Relaxed structures: Pm-3m KMgH3(110) on F-43m InP(110)

1 cell of KMgH3(110) on 1 of InP(110), with [001] along [1-10]; the film is strained by +4.7% and +4.7% in the plane and −1.0% along its normal. The learned potential PET-MAD placed the film on the substrate, for up to three pairs of terminations. DFT then relaxed up to 6 Å on each side of the interface, with the rest of the substrate held and the rest of the film rigid, and the same atoms of each slab alone.

The interface (21 H, 11 In, 7 K, 7 Mg and 11 P atoms), relaxed in r2SCAN+rVV10:
57
Lattice="4.162 0 0 0 5.886 0 0 0 56" pbc="T T F"
P 2.079 4.235 7.243
In 4.16 5.468 7.904
In 2.084 2.93 9.463
P 0.002 1.466 9.563
P 2.082 4.383 11.597
In 0.002 5.865 11.657
P 0 1.472 13.703
In 2.081 2.943 13.703
In 0 0 15.784
P 2.081 4.415 15.784
P 0 1.472 17.866
In 2.081 2.943 17.866
In 0 0 19.947
P 2.081 4.415 19.947
P 0 1.472 22.027
In 2.081 2.943 22.027
P 2.073 4.395 24.133
In 4.154 5.865 24.079
P 4.154 1.476 26.138
In 2.076 2.941 26.251
In 4.107 5.729 28.047
P 2.039 4.277 28.421
H 3.55 0.862 29.551
K 0.883 2.455 30.788
Mg 2.898 5.414 30.928
H 0.882 5.402 31.104
H 2.937 1.017 32.239
H 2.966 3.87 32.164
H 0.866 2.472 33.629
Mg 2.947 2.463 33.606
K 0.856 5.412 33.666
H 2.945 0.998 35.023
H 2.945 3.949 35.001
K 0.863 2.469 36.407
H 0.863 5.412 36.407
Mg 2.944 5.412 36.407
H 2.944 0.997 37.798
H 2.944 3.94 37.798
H 0.863 2.469 39.19
Mg 2.944 2.469 39.19
K 0.863 5.412 39.19
H 2.944 0.997 40.581
H 2.944 3.94 40.581
K 0.863 2.469 41.972
H 0.863 5.412 41.972
Mg 2.944 5.412 41.972
H 2.944 0.997 43.363
H 2.944 3.94 43.363
K 0.862 5.375 44.718
Mg 2.943 2.45 44.781
H 0.86 2.472 44.762
H 2.942 0.93 46.003
H 2.94 3.83 46.293
H 0.856 5.251 47.396
Mg 2.944 5.52 47.4
K 0.86 2.325 47.772
H 2.94 0.836 48.764

The strained slab of Pm-3m KMgH3(110) alone (21 H, 7 K and 7 Mg atoms), relaxed in r2SCAN+rVV10:
35
Lattice="4.162 0 0 0 5.886 0 0 0 33.6" pbc="T T F"
H 2.941 0.842 7.255
K 0.859 2.28 8.221
H 0.859 5.249 8.581
Mg 2.941 5.5 8.599
H 2.94 3.79 9.656
H 2.941 0.898 10.009
Mg 2.941 2.433 11.207
H 0.86 2.451 11.211
K 0.859 5.361 11.275
H 2.942 3.947 12.574
H 2.942 1.003 12.66
K 0.862 2.465 14.012
H 0.862 5.408 14.012
Mg 2.943 5.408 14.012
H 2.943 0.994 15.403
H 2.943 3.937 15.403
H 0.862 2.465 16.795
Mg 2.943 2.465 16.795
K 0.862 5.408 16.795
H 2.943 0.994 18.186
H 2.943 3.937 18.186
K 0.862 2.465 19.577
H 0.862 5.408 19.577
Mg 2.943 5.408 19.577
H 2.943 0.994 20.968
H 2.943 3.937 20.968
K 0.86 5.371 22.323
Mg 2.942 2.446 22.386
H 0.859 2.469 22.367
H 2.941 0.926 23.608
H 2.939 3.827 23.898
H 0.855 5.248 25.001
Mg 2.943 5.517 25.005
K 0.859 2.321 25.377
H 2.939 0.833 26.369
